Relaxed structures: Fm-3m Ca(111) on P63/mmc Ti3Al(0001)

7 cells of Ca(111) on 3 of Ti3Al(0001), with [12-3] along [1-100]; the film is strained by −4.3% and −4.3% in the plane and +0.6% along its normal. The learned potential PET-MAD placed the film on the substrate, for up to three pairs of terminations. DFT then relaxed up to 6 Å on each side of the interface, with the rest of the substrate held and the rest of the film rigid, and the same atoms of each slab alone.

The interface (Al15Ca28Ti45), relaxed in r2SCAN+rVV10:
88
Lattice="0 9.9428 0 -8.6107 -4.9714 0 0 0 35.84" pbc="T T F"
Al -2.874 -1.66 7.046
Al -5.745 3.312 7.046
Al -0.004 3.312 7.046
Ti -5.744 -1.764 7.149
Ti -7.267 0.877 7.146
Ti -1.526 0.877 7.146
Ti -2.873 3.208 7.149
Ti -4.396 5.848 7.146
Ti -0.003 8.179 7.149
Ti -4.223 0.874 7.152
Ti -7.094 5.845 7.152
Ti -1.353 5.845 7.152
Ti -8.609 -3.287 9.375
Al -5.74 -3.313 9.431
Ti -7.195 -0.84 9.374
Ti -4.283 -0.839 9.377
Ti -1.455 -0.84 9.374
Ti -5.739 1.684 9.375
Al -2.869 1.658 9.431
Ti -7.153 4.133 9.377
Ti -4.325 4.131 9.374
Ti -1.413 4.133 9.377
Al 0.001 6.629 9.431
Ti -2.869 6.656 9.375
Ti -7.146 -4.126 11.716
Ti -5.74 -1.692 11.716
Al -2.87 -1.657 11.716
Ti -7.205 0.846 11.716
Ti -4.276 0.846 11.716
Ti -1.465 0.846 11.716
Al -5.74 3.314 11.716
Ti -2.87 3.28 11.716
Al 0 3.314 11.716
Ti -4.335 5.817 11.716
Ti -1.405 5.817 11.716
Ti 0 8.251 11.716
Al -5.744 -3.315 14.029
Ti -1.476 -0.833 14.03
Al -8.599 1.662 13.959
Al -2.875 1.654 14.024
Ti -1.408 4.107 14.044
Ti -2.872 6.657 14.031
Ti -7.194 -0.844 14.073
Ti -4.286 -0.843 14.051
Ti -5.734 1.698 14.055
Ti -0.001 1.685 14.078
Ti -7.133 4.146 14.061
Ti -4.319 4.114 14.062
Ti -7.22 0.933 16.222
Ti -1.367 5.816 16.151
Ti -0.048 8.259 16.165
Ti -7.163 -4.1 16.318
Ti -5.704 -1.705 16.301
Ti -4.292 0.832 16.301
Ti -1.511 0.821 16.282
Ti -2.846 3.27 16.295
Ti -4.312 5.781 16.262
Al -2.866 8.219 16.331
Al -8.58 -1.605 16.405
Al -5.769 3.346 16.41
Ca -3.078 -0.688 19.142
Ca -6.835 -0.119 19.125
Ca -0.624 2.058 19.148
Ca -7.925 3.481 19.1
Ca -1.862 5.697 19.121
Ca -5.515 6.357 19.147
Ca -4.305 2.789 19.151
Ca -7.568 -4.316 22.421
Ca -5.109 -1.466 22.431
Ca -6.341 2.075 22.436
Ca -3.882 4.926 22.429
Ca -1.421 7.774 22.43
Ca -2.648 1.377 22.47
Ca -0.197 4.21 22.451
Ca -7.157 -2.183 25.707
Ca -1.006 -0.053 25.707
Ca -4.696 0.658 25.707
Ca -8.387 1.368 25.707
Ca -2.236 3.498 25.707
Ca -5.926 4.209 25.707
Ca -3.466 7.049 25.707
Ca -3.058 -0.756 28.888
Ca -6.748 -0.046 28.888
Ca -0.598 2.084 28.888
Ca -4.288 2.795 28.888
Ca -7.979 3.505 28.888
Ca -1.828 5.635 28.888
Ca -5.518 6.346 28.888

The strained slab of Fm-3m Ca(111) alone (Ca28), relaxed in r2SCAN+rVV10:
28
Lattice="0 9.9428 0 -8.6107 -4.9714 0 0 0 23.04" pbc="T T F"
Ca -3.058 -0.748 6.749
Ca -6.746 -0.038 6.739
Ca -4.286 2.803 6.736
Ca -7.975 3.513 6.744
Ca -1.826 5.644 6.733
Ca -5.519 6.353 6.738
Ca -0.596 2.092 6.753
Ca -7.562 -4.295 9.91
Ca -5.105 -1.458 9.907
Ca -2.643 1.385 9.911
Ca -6.329 2.096 9.905
Ca -0.182 4.23 9.906
Ca -3.868 4.938 9.903
Ca -1.411 7.778 9.908
Ca -7.149 -2.168 13.126
Ca -0.998 -0.038 13.126
Ca -4.688 0.673 13.126
Ca -8.379 1.383 13.126
Ca -2.228 3.513 13.126
Ca -5.919 4.223 13.126
Ca -3.458 7.064 13.126
Ca -3.05 -0.742 16.307
Ca -6.74 -0.031 16.307
Ca -0.59 2.099 16.307
Ca -4.28 2.81 16.307
Ca -7.971 3.52 16.307
Ca -1.82 5.65 16.307
Ca -5.51 6.361 16.307
